Relaxed crystal structures

Ac2O3 (Pnma), relaxed in r2SCAN:
{"group": "Pnma", "cell": {"a": 6.509, "b": 3.757, "c": 14.534}, "sites": [["Ac", "4c", 0.209, 0.25, 0.1952], ["Ac", "4c", 0.7489, 0.25, 0.5597], ["O", "4c", 0.0552, 0.25, 0.3762], ["O", "4c", 0.347, 0.25, 0.5586], ["O", "4c", 0.6099, 0.25, 0.7192]]}

Ac2O3 (Cmcm), relaxed in r2SCAN:
{"group": "Cmcm", "cell": {"a": 4.022, "b": 14.751, "c": 18.66}, "sites": [["Ac", "8f", 0, 0.1764, 0.0709], ["Ac", "8f", 0, 0.4436, 0.0958], ["Ac", "4c", 0, 0.8086, 0.25], ["Ac", "4c", 0, 0.0781, 0.25], ["O", "4a", 0, 0, 0], ["O", "8f", 0, 0.3232, 0.0048], ["O", "8f", 0, 0.6084, 0.1616], ["O", "8f", 0, 0.9479, 0.1723], ["O", "8f", 0, 0.291, 0.1667]]}

Ac2O3 (Cmcm), relaxed in r2SCAN:
{"group": "Cmcm", "cell": {"a": 4.006, "b": 14.772, "c": 12.467}, "sites": [["Ac", "8f", 0, 0.1314, 0.0212], ["Ac", "4c", 0, 0.4972, 0.25], ["Ac", "4c", 0, 0.7678, 0.25], ["O", "8f", 0, 0.2988, 0.1172], ["O", "8f", 0, 0.6364, 0.135], ["O", "8f", 0, 0.9814, 0.1247]]}

Ac2O3 (Cmcm), relaxed in r2SCAN:
{"group": "Cmcm", "cell": {"a": 4.049, "b": 14.642, "c": 31.03}, "sites": [["Ac", "8f", 0, 0.1749, 0.0429], ["Ac", "8f", 0, 0.4471, 0.0568], ["Ac", "8f", 0, 0.7971, 0.1417], ["Ac", "8f", 0, 0.0644, 0.158], ["Ac", "4c", 0, 0.428, 0.25], ["Ac", "4c", 0, 0.6997, 0.25], ["O", "4a", 0, 0, 0], ["O", "8f", 0, 0.3251, 0.0021], ["O", "8f", 0, 0.6208, 0.1002], ["O", "8f", 0, 0.9454, 0.102], ["O", "8f", 0, 0.2976, 0.0968], ["O", "8f", 0, 0.2293, 0.1971], ["O", "8f", 0, 0.5683, 0.2034], ["O", "8f", 0, 0.9112, 0.2]]}

Ac2S3 (R-3c), relaxed in r2SCAN:
{"group": "R-3c", "cell": {"a": 7.619, "c": 19.608}, "sites": [["Ac", "12c", 0, 0, 0.3566], ["S", "18e", 0.2897, 0, 0.25]]}

Ac2O3 (C2/m), relaxed in r2SCAN:
{"group": "C2/m", "cell": {"a": 14.894, "b": 3.988, "c": 13.066, "beta": 107.41}, "sites": [["Ac", "4i", 0.8504, 0, 0.1069], ["Ac", "4i", 0.5944, 0, 0.1428], ["Ac", "4i", 0.2847, 0, 0.3808], ["Ac", "4i", 0.0169, 0, 0.3694], ["O", "2a", 0, 0, 0], ["O", "4i", 0.6799, 0, 0.0087], ["O", "4i", 0.4579, 0, 0.2361], ["O", "4i", 0.12, 0, 0.2586], ["O", "4i", 0.7785, 0, 0.255], ["O", "2d", 0, 0.5, 0.5], ["O", "4i", 0.1703, 0, 0.494]]}

Ac2O3 (C2/m), relaxed in PBEsol:
{"group": "C2/m", "cell": {"a": 14.832, "b": 3.933, "c": 18.972, "beta": 101.9}, "sites": [["Ac", "4i", 0.8408, 0, 0.0714], ["Ac", "4i", 0.5819, 0, 0.0951], ["Ac", "4i", 0.2491, 0, 0.2562], ["Ac", "4i", 0.9809, 0, 0.2439], ["Ac", "4i", 0.6656, 0, 0.4191], ["Ac", "4i", 0.9258, 0, 0.4145], ["O", "2a", 0, 0, 0], ["O", "4i", 0.6799, 0, 0.0066], ["O", "4i", 0.4384, 0, 0.1541], ["O", "4i", 0.0967, 0, 0.1733], ["O", "4i", 0.7583, 0, 0.1721], ["O", "4i", 0.4332, 0, 0.3235], ["O", "4i", 0.1171, 0, 0.3352], ["O", "4i", 0.7775, 0, 0.3397], ["O", "2d", 0, 0.5, 0.5], ["O", "4i", 0.8269, 0, 0.4971]]}

Ac2O3 (C2/m), relaxed in PBEsol:
{"group": "C2/m", "cell": {"a": 14.649, "b": 3.957, "c": 10.651, "beta": 119.35}, "sites": [["Ac", "4i", 0.1405, 0, 0.0293], ["Ac", "4i", 0.6268, 0, 0.3439], ["Ac", "4i", 0.8877, 0, 0.3239], ["O", "4i", 0.3477, 0, 0.1488], ["O", "4i", 0.7015, 0, 0.1812], ["O", "4i", 0.0421, 0, 0.1729], ["O", "2d", 0, 0.5, 0.5], ["O", "4i", 0.8254, 0, 0.4919]]}

Ac2O3 (C2/m), relaxed in r2SCAN:
{"group": "C2/m", "cell": {"a": 14.872, "b": 3.986, "c": 21.887, "beta": 93.69}, "sites": [["Ac", "4i", 0.1835, 0, 0.0611], ["Ac", "4i", 0.4511, 0, 0.0815], ["Ac", "4i", 0.8348, 0, 0.2166], ["Ac", "4i", 0.0998, 0, 0.2117], ["Ac", "4i", 0.4806, 0, 0.3517], ["Ac", "4i", 0.2155, 0, 0.3618], ["Ac", "4i", 0.8693, 0, 0.4873], ["O", "2a", 0, 0, 0], ["O", "4i", 0.3231, 0, 0.0048], ["O", "4i", 0.6184, 0, 0.1357], ["O", "4i", 0.9622, 0, 0.1476], ["O", "4i", 0.3034, 0, 0.1447], ["O", "4i", 0.6521, 0, 0.2874], ["O", "4i", 0.9831, 0, 0.2812], ["O", "4i", 0.3271, 0, 0.2881], ["O", "4i", 0.7009, 0, 0.4371], ["O", "4i", 0.3564, 0, 0.4221], ["O", "4i", 0.0139, 0, 0.4252]]}
